Relaxed surfaces of PtPdAg2S4 (Cmmm)

Miller indices refer to the conventional cell with roughly a = 13.6 Å, b = 14.4 Å, c = 3.5 Å. A slab's termination, or an adsorbate's site, needn't be the most stable one. Unless it was free, the lattice is the bulk crystal's, which may come from another functional.

A (010) slab (16 Ag, 8 Pd, 8 Pt and 32 S atoms), relaxed in r2SCAN with the first 28 atoms held:
64
Lattice="7.0087 0 0 0 13.242 0 0 0 28.4992" pbc="T T F"
Ag 1.752 6.621 11.976
Ag 5.256 6.621 11.976
S 1.752 4.233 12.07
S 5.256 4.233 12.07
S 1.752 9.009 12.07
S 5.256 9.009 12.07
Pd 1.752 0 12.254
Pd 5.256 0 12.254
S 0 1.555 12.363
S 3.504 1.555 12.363
S 0 11.687 12.363
S 3.504 11.687 12.363
Ag 1.752 2.768 14.25
Ag 5.256 2.768 14.25
Ag 1.752 10.475 14.25
Ag 5.256 10.475 14.25
S 0 1.555 16.136
S 3.504 1.555 16.136
S 0 11.687 16.136
S 3.504 11.687 16.136
Pd 1.752 0 16.245
Pd 5.256 0 16.245
S 1.752 4.233 16.429
S 5.256 4.233 16.429
S 1.752 9.009 16.429
S 5.256 9.009 16.429
Ag 1.752 6.621 16.524
Ag 5.256 6.621 16.524
Ag 5.256 4.075 7.515
Ag 1.752 9.167 7.515
S 0.019 5.073 9.081
S 3.485 5.073 9.081
S 3.524 8.169 9.081
S 6.989 8.169 9.081
Pd 1.752 6.626 9.205
Pd 5.256 6.616 9.205
S 5.256 2.325 9.415
S 1.752 2.415 9.354
S 5.256 10.827 9.354
S 1.752 10.917 9.415
Ag 1.752 0.053 9.501
Ag 5.256 13.189 9.501
Pt 0.005 3.3 10.718
Pt 3.499 3.3 10.718
Pt 3.509 9.942 10.718
Pt 7.004 9.942 10.718
Pt 3.509 3.3 17.781
Pt 7.004 3.3 17.781
Pt 0.005 9.942 17.781
Pt 3.499 9.942 17.781
Ag 5.256 0.053 18.998
Ag 1.752 13.189 18.998
S 1.752 2.325 19.085
S 5.256 2.415 19.146
S 1.752 10.827 19.146
S 5.256 10.917 19.085
Pd 1.752 6.616 19.294
Pd 5.256 6.626 19.294
S 3.524 5.073 19.418
S 6.989 5.073 19.418
S 0.019 8.169 19.418
S 3.485 8.169 19.418
Ag 1.752 4.075 20.984
Ag 5.256 9.167 20.984

A (010) slab (8 Ag, 4 Pd, 4 Pt and 16 S atoms), relaxed in r2SCAN with the first 12 atoms held:
32
Lattice="3.5043 0 0 0 13.242 0 0 0 26.6127" pbc="T T F"
Pt 0 3.311 10.725
Pt 0 9.932 10.725
Ag 1.752 6.621 11.976
S 1.752 4.233 12.07
S 1.752 9.009 12.07
Pd 1.752 0 12.254
S 0 1.555 12.363
S 0 11.687 12.363
Ag 1.752 2.768 14.25
Ag 1.752 10.475 14.25
S 0 1.555 16.136
S 0 11.687 16.136
Ag 1.752 4.036 7.439
Ag 1.752 9.206 7.439
S 0 5.075 9.087
Pd 1.752 6.621 9.132
S 0 8.167 9.087
S 1.752 2.346 9.397
S 1.752 10.896 9.397
Ag 1.752 0 9.493
Pd 1.752 0 16.203
S 1.752 4.24 16.409
S 1.752 9.002 16.409
Ag 1.752 6.621 16.475
Pt 0 3.317 17.764
Pt 0 9.925 17.764
Ag 1.752 0 18.937
S 1.752 2.401 19.099
S 1.752 10.841 19.099
Pd 1.752 6.621 19.186
S 0 5.09 19.371
S 0 8.152 19.371

A (110) slab (8 Ag, 4 Pd, 4 Pt and 16 S atoms), relaxed in r2SCAN with the first 16 atoms held:
32
Lattice="3.5043 0 0 0 9.6713 0 0 0 32.3968" pbc="T T F"
S 0 2.093 12.117
Pt 0 9.368 12.275
S 0 6.973 12.433
Pd 1.752 5.987 13.641
S 1.752 0.047 13.869
Ag 1.752 2.638 14.292
S 0 4.843 14.7
Ag 1.752 8.014 15.544
S 1.752 3.223 16.852
Pt 0 4.836 17.101
S 1.752 6.448 17.35
Ag 1.752 1.658 18.658
S 0 4.828 19.502
Ag 1.752 7.033 19.91
S 1.752 9.625 20.334
Pd 1.752 3.684 20.561
S 1.752 2.618 7.236
S 1.752 5.694 7.579
Pt 0 4.124 7.674
Ag 1.752 1.038 8.979
Ag 1.752 6.846 9.723
S 0 4.316 9.975
S 1.752 9.071 10.695
Pd 1.752 3.088 10.897
S 0 2.688 21.797
Pt 0 0.295 21.934
S 3.504 7.532 22.009
Pd 1.751 6.608 23.303
S 1.752 0.629 23.59
Ag 1.753 3.812 23.564
S 3.503 5.713 24.635
Ag 3.503 8.439 24.67

A (130) slab (12 Ag, 6 Pd, 6 Pt and 24 S atoms), relaxed in r2SCAN with the first 22 atoms held:
48
Lattice="3.5043 0 0 0 21.0769 0 0 0 28.7183" pbc="T T F"
Ag 1.752 4.642 11.629
Pt 0 8.181 11.701
Ag 1.752 11.719 11.772
S 1.752 2.36 12.338
Ag 1.752 16.111 12.626
S 1.752 9.5 12.66
S 0 20.816 12.958
Pd 1.752 19.387 13.581
S 0 7.075 13.831
Pt 0 1.941 13.915
S 0 17.884 13.999
Pd 1.752 5.572 14.249
S 0 4.143 14.872
Ag 1.752 8.848 15.204
S 1.752 15.459 15.17
S 1.752 1.522 15.492
Ag 1.752 13.24 16.058
Pt 0 16.778 16.13
Ag 1.752 20.316 16.201
S 1.752 10.958 16.767
Ag 1.752 3.632 17.055
S 1.752 18.097 17.089
Ag 1.752 17.376 7.558
S 1.752 14.974 7.899
Ag 1.752 8.012 8.414
S 0 12.364 8.375
Pd 1.752 10.993 9.096
S 0 19.539 9.238
Pt 0 14.502 9.457
S 0 9.479 9.614
Pd 1.752 18.136 10.063
S 0 16.659 10.59
S 1.752 6.852 10.748
Ag 1.752 20.876 10.84
S 1.752 13.997 11.025
S 0 8.382 17.361
Pd 1.752 6.962 17.991
S 0 15.531 18.216
S 0 5.468 18.275
Pt 0 10.538 18.369
Pd 1.752 14.035 18.718
S 0 12.678 19.434
Ag 1.752 16.989 19.449
S 1.752 3.089 19.593
S 1.752 10.125 19.932
Pt 0 4.486 20.337
Ag 1.752 7.855 20.634
S 1.752 5.616 21.433

A (110) slab (24 Ag, 12 Pd, 12 Pt and 48 S atoms), relaxed in r2SCAN with the first 48 atoms held:
96
Lattice="10.2866 0 0 -3.5814 9.8841 0 0 0 32.3968" pbc="T T F"
S 1.968 0.713 12.117
S 0.774 4.008 12.117
S -0.42 7.302 12.117
Pt 8.808 3.192 12.275
Pt 7.614 6.486 12.275
Pt 6.42 9.781 12.275
S 6.556 2.375 12.433
S 5.362 5.67 12.433
S 4.168 8.965 12.433
Pd 6.226 0.392 13.641
Pd 5.032 3.687 13.641
Pd 3.839 6.982 13.641
S -0.553 1.663 13.869
S -1.747 4.958 13.869
S -2.941 8.253 13.869
Ag 1.883 2.546 14.292
Ag 0.69 5.841 14.292
Ag -0.504 9.136 14.292
S 4.553 1.65 14.7
S 3.359 4.945 14.7
S 2.166 8.239 14.7
Ag 8.131 1.083 15.544
Ag 6.937 4.377 15.544
Ag 5.744 7.672 15.544
S 2.434 2.745 16.852
S 1.24 6.04 16.852
S 0.046 9.335 16.852
Pt 4.546 1.647 17.101
Pt 3.353 4.942 17.101
Pt 2.159 8.237 17.101
S 6.659 0.549 17.35
S 5.465 3.844 17.35
S 4.272 7.139 17.35
Ag 0.962 2.212 18.658
Ag -0.232 5.507 18.658
Ag -1.426 8.801 18.658
S 4.54 1.645 19.502
S 3.346 4.94 19.502
S 2.152 8.234 19.502
Ag 7.209 0.749 19.91
Ag 6.016 4.043 19.91
Ag 4.822 7.338 19.91
S 9.646 1.631 20.334
S 8.452 4.926 20.334
S 7.258 8.221 20.334
Pd 2.867 2.902 20.561
Pd 1.673 6.197 20.561
Pd 0.479 9.492 20.561
S 1.862 2.538 7.236
S 0.668 5.833 7.236
S -0.526 9.127 7.236
S 5.948 0.292 7.579
S 4.755 3.586 7.579
S 3.561 6.881 7.579
Pt 3.875 1.404 7.675
Pt 2.681 4.699 7.675
Pt 1.487 7.993 7.675
Ag 0.377 2 8.979
Ag -0.817 5.295 8.979
Ag -2.011 8.589 8.979
Ag 7.037 0.686 9.717
Ag 5.843 3.981 9.717
Ag 4.65 7.275 9.717
S 4.058 1.47 9.975
S 2.864 4.765 9.975
S 1.67 8.06 9.975
S 9.125 1.443 10.696
S 7.931 4.737 10.696
S 6.737 8.032 10.696
Pd 2.307 2.7 10.896
Pd 1.113 5.994 10.896
Pd -0.08 9.289 10.896
S 2.526 0.915 21.721
S 1.332 4.21 21.721
S 0.138 7.505 21.721
Pt 0.284 0.103 21.942
Pt -0.909 3.397 21.942
Pt -2.103 6.692 21.942
S 7.095 2.571 22.105
S 5.901 5.866 22.105
S 4.707 9.16 22.105
Pd 6.979 0.666 23.54
Ag 4.043 1.467 23.478
Pd 5.785 3.96 23.54
Ag 2.849 4.761 23.478
Pd 4.591 7.255 23.54
Ag 1.655 8.056 23.478
S 0.077 1.891 23.574
S -1.116 5.186 23.574
S -2.31 8.481 23.574
Ag 8.221 2.974 24.755
Ag 7.027 6.269 24.755
Ag 5.833 9.564 24.755
S 5.777 2.094 25.016
S 4.583 5.389 25.016
S 3.389 8.684 25.016
